Relaxed crystal structures

SrLaCoTiO6 (R-3), relaxed in r2SCAN+U:
{"group": "R-3", "cell": {"a": 5.447, "c": 26.547}, "sites": [["Sr", "6c", 0, 0, 0.1249], ["La", "6c", 0, 0, 0.3752], ["Ti", "6c", 0, 0, 0.2476], ["Co", "3a", 0, 0, 0], ["Co", "3b", 0, 0, 0.5], ["O", "18f", 0.3351, 0.1301, 0.0399], ["O", "18f", 0.0069, 0.5293, 0.1241]]}

BaLaCoMnO6 (P-1), relaxed in r2SCAN+U:
{"group": "P-1", "cell": {"a": 5.55, "b": 5.554, "c": 9.643, "alpha": 106.67, "beta": 90.2, "gamma": 119.28}, "sites": [["Ba", "2i", 0.1276, 0.2657, 0.3919], ["La", "2i", 0.295, 0.5668, 0.8626], ["Co", "1a", 0, 0, 0], ["Co", "1f", 0.5, 0, 0.5], ["Mn", "2i", 0.3963, 0.8229, 0.2298], ["O", "2i", 0.1449, 0.4327, 0.1105], ["O", "2i", 0.1469, 0.7789, 0.3673], ["O", "2i", 0.2377, 0.9741, 0.1278], ["O", "2i", 0.3396, 0.1557, 0.8972], ["O", "2i", 0.3824, 0.7868, 0.6373], ["O", "2i", 0.4174, 0.2627, 0.6442]]}

BaLaCoPtO6 (R-3), relaxed in r2SCAN+U:
{"group": "R-3", "cell": {"a": 5.693, "c": 28.23}, "sites": [["Ba", "6c", 0, 0, 0.1303], ["La", "6c", 0, 0, 0.2915], ["Pt", "6c", 0, 0, 0.4095], ["Co", "3a", 0, 0, 0], ["Co", "3b", 0, 0, 0.5], ["O", "18f", -0.0297, 0.4557, 0.877], ["O", "18f", 0.0126, 0.5887, 0.2974]]}

BaLaCoPdO6 (R-3), relaxed in r2SCAN+U:
{"group": "R-3", "cell": {"a": 5.659, "c": 27.886}, "sites": [["Ba", "6c", 0, 0, 0.1296], ["La", "6c", 0, 0, 0.2897], ["Pd", "6c", 0, 0, 0.4095], ["Co", "3a", 0, 0, 0], ["Co", "3b", 0, 0, 0.5], ["O", "18f", -0.0269, 0.4606, 0.8775], ["O", "18f", 0.0065, 0.579, 0.2979]]}

BaLaNiCoO6 (R-3), relaxed in r2SCAN+U:
{"group": "R-3", "cell": {"a": 5.574, "c": 27.109}, "sites": [["Ba", "6c", 0, 0, 0.1272], ["La", "6c", 0, 0, 0.2926], ["Ni", "6c", 0, 0, 0.4107], ["Co", "3a", 0, 0, 0], ["Co", "3b", 0, 0, 0.5], ["O", "18f", -0.0325, 0.466, 0.8775], ["O", "18f", 0.021, 0.5676, 0.2952]]}

RaLaCoTiO6 (R-3), relaxed in r2SCAN+U:
{"group": "R-3", "cell": {"a": 5.638, "c": 27.476}, "sites": [["Ra", "6c", 0, 0, 0.1304], ["La", "6c", 0, 0, 0.2874], ["Ti", "6c", 0, 0, 0.4084], ["Co", "3a", 0, 0, 0], ["Co", "3b", 0, 0, 0.5], ["O", "18f", -0.0283, 0.4743, 0.8792], ["O", "18f", 0.0033, 0.5573, 0.2971]]}

RaLaCoMnO6 (P-1), relaxed in r2SCAN+U:
{"group": "P-1", "cell": {"a": 5.6, "b": 5.631, "c": 9.667, "alpha": 90.84, "beta": 106.26, "gamma": 119.22}, "sites": [["Ra", "2i", 0.2614, 0.127, 0.3898], ["La", "2i", 0.4231, 0.7046, 0.1309], ["Co", "1a", 0, 0, 0], ["Co", "1g", 0, 0.5, 0.5], ["Mn", "2i", 0.1748, 0.5918, 0.7709], ["O", "2i", 0.044, 0.3228, 0.8911], ["O", "2i", 0.1452, 0.853, 0.8863], ["O", "2i", 0.2097, 0.5854, 0.3605], ["O", "2i", 0.227, 0.3839, 0.6411], ["O", "2i", 0.2534, 0.8452, 0.6393], ["O", "2i", 0.4326, 0.2701, 0.1086]]}
